Relaxed crystal structures

Ga2V4O9 (P-3c1), relaxed in r2SCAN:
{"group": "P-3c1", "cell": {"a": 5.015, "c": 13.678}, "sites": [["Ga", "4c", 0, 0, 0.1471], ["V", "4d", "1/3", "2/3", 0.0149], ["V", "4d", "1/3", "2/3", 0.3147], ["O", "6f", 0.303, 0, 0.25], ["O", "12g", 0.0262, 0.3568, 0.9154]]}
